Relaxed structures: I4/mmm Pt2Si(112) on Pm-3m BaSnO3(110)

1 cell of Pt2Si(112) on 1 of BaSnO3(110), with [11-1] along [001]; the film is strained by +4.7% and +1.1% in the plane and −3.1% along its normal. The learned potential PET-MAD placed the film on the substrate, for up to three pairs of terminations. DFT then relaxed up to 6 Å on each side of the interface, with the rest of the substrate held and the rest of the film rigid, and the same atoms of each slab alone.

The interface (7 Ba, 21 O, 12 Pt, 6 Si and 7 Sn atoms), relaxed in r2SCAN+rVV10:
53
Lattice="4.1233 0 0 0 5.8312 0 0 0 44.8" pbc="T T F"
O 2.063 4.471 6.807
Ba 0.001 5.684 7.816
O 0.001 2.621 7.96
Sn 2.063 2.974 8.057
O 2.062 1.304 9.255
O 2.058 4.23 9.628
O 4.123 0.017 10.887
Ba 4.121 2.889 10.938
Sn 2.061 5.826 10.891
O 2.062 1.458 12.36
O 2.062 4.373 12.36
Ba 0 0 13.818
O 0 2.916 13.818
Sn 2.062 2.916 13.818
O 2.062 1.458 15.275
O 2.062 4.373 15.275
O 0 0 16.733
Sn 2.062 0 16.733
Ba 0 2.916 16.733
O 2.062 1.458 18.191
O 2.062 4.373 18.191
Ba 0 0 19.649
O 0 2.916 19.649
Sn 2.062 2.916 19.649
O 2.062 1.458 21.107
O 2.062 4.373 21.107
O 0.007 0.003 22.544
Ba 4.121 2.925 22.564
Sn 2.07 5.826 22.555
O 2.098 1.423 24.053
O 2.042 4.413 24.07
O 4.105 2.938 25.242
Ba 0.068 0.091 25.339
Sn 2.043 2.923 25.544
O 2.646 4.619 26.91
Pt 1.27 2.319 28.203
Si 3.35 3.75 28.209
Pt 1.189 5.148 28.448
Si 1.316 0.892 30.185
Pt 3.401 2.305 30.227
Pt 3.381 5.261 30.266
Pt 1.355 2.356 32.173
Si 3.414 3.793 32.163
Pt 1.363 5.244 32.184
Si 1.363 0.876 34.125
Pt 3.429 2.32 34.123
Pt 3.43 5.264 34.122
Pt 1.372 2.366 36.037
Pt 1.373 5.218 36.039
Si 3.432 3.795 36.131
Pt 3.433 2.242 37.913
Pt 3.432 5.344 37.916
Si 1.371 0.879 38.035

The strained slab of I4/mmm Pt2Si(112) alone (12 Pt and 6 Si atoms), relaxed in r2SCAN+rVV10:
18
Lattice="4.1233 0 0 0 5.8312 0 0 0 23.04" pbc="T T F"
Si 3.488 3.781 6.6
Pt 1.427 2.445 6.758
Pt 1.427 5.117 6.758
Si 1.427 0.865 8.539
Pt 3.488 2.292 8.622
Pt 3.488 5.269 8.622
Pt 1.427 2.33 10.542
Si 3.489 3.78 10.524
Pt 1.427 5.23 10.542
Si 1.422 0.865 12.492
Pt 3.488 2.308 12.489
Pt 3.489 5.252 12.488
Pt 1.431 2.355 14.403
Pt 1.432 5.206 14.405
Si 3.491 3.783 14.497
Pt 3.492 2.231 16.279
Pt 3.491 5.333 16.282
Si 1.43 0.867 16.401
